Relaxed crystal structures

Hg5Re2O10 (P21/c), relaxed in r2SCAN+rVV10:
{"group": "P2_1/c", "cell": {"a": 6.46, "b": 11.594, "c": 7.851, "beta": 98.54}, "sites": [["Hg", "2a", 0, 0, 0], ["Hg", "4e", 0.3818, 0.2198, 0.1626], ["Hg", "4e", 0.4918, 0.5874, 0.6983], ["Re", "4e", 0.1081, 0.6544, 0.0272], ["O", "4e", 0.0389, 0.5739, 0.8421], ["O", "4e", 0.1069, 0.1735, 0.3689], ["O", "4e", 0.1886, 0.7106, 0.4694], ["O", "4e", 0.3056, 0.0504, 0.0581], ["O", "4e", 0.3163, 0.5907, 0.159]]}

HgAs2O6 (P-31m), relaxed in r2SCAN+rVV10:
{"group": "P-31m", "cell": {"a": 4.862, "c": 4.996}, "sites": [["Hg", "1a", 0, 0, 0], ["As", "2d", "1/3", "2/3", 0.5], ["O", "6k", 0.3791, 0, 0.295]]}

HgSbO3 (P-31m), relaxed in r2SCAN+rVV10:
{"group": "P-31m", "cell": {"a": 5.281, "c": 7.51}, "sites": [["Hg", "2e", 0, 0, 0.1702], ["Sb", "2d", "1/3", "2/3", 0.5], ["O", "6k", 0.3729, 0, 0.3545]]}

HgAl2O4 (Fd-3m), relaxed in r2SCAN+rVV10:
{"group": "Fd-3m", "origin": 2, "cell": {"a": 8.439}, "sites": [["Hg", "8a", 0.125, 0.125, 0.125], ["Al", "16d", 0.5, 0.5, 0.5], ["O", "32e", 0.2721, 0.2721, 0.2721]]}

Hg3As4O12 (P-31m), relaxed in r2SCAN+rVV10:
{"group": "P-31m", "cell": {"a": 4.854, "c": 12.64}, "sites": [["Hg", "1a", 0, 0, 0], ["Hg", "2e", 0, 0, 0.3993], ["As", "4h", "1/3", "2/3", 0.198], ["O", "6k", 0.3787, 0, 0.1171], ["O", "6k", 0.6218, 0, 0.2792]]}

Hg2GeO4 (Fddd), relaxed in r2SCAN+rVV10:
{"group": "Fddd", "origin": 2, "cell": {"a": 6.639, "b": 11.529, "c": 10.484}, "sites": [["Ge", "8a", 0.125, 0.125, 0.125], ["Hg", "16g", 0.125, 0.125, 0.4512], ["O", "32h", 0.9813, 0.0416, 0.232]]}

HgAs2O6 (P63/mcm), relaxed in r2SCAN+rVV10:
{"group": "P6_3/mcm", "cell": {"a": 4.847, "c": 10.072}, "sites": [["Hg", "2a", 0, 0, 0.25], ["As", "4d", "1/3", "2/3", 0], ["O", "12k", 0.3774, 0, 0.1016]]}

HgAsO3 (P63/mcm), relaxed in r2SCAN+rVV10:
{"group": "P6_3/mcm", "cell": {"a": 4.847, "c": 15.292}, "sites": [["Hg", "4e", 0, 0, 0.1667], ["As", "4d", "1/3", "2/3", 0], ["O", "12k", 0.3778, 0, 0.067]]}

HgCdO2 (R-3m), relaxed in r2SCAN+rVV10:
{"group": "R-3m", "cell": {"a": 3.457, "c": 18.693}, "sites": [["Hg", "3a", 0, 0, 0], ["Cd", "3b", 0, 0, 0.5], ["O", "6c", 0, 0, 0.1054]]}
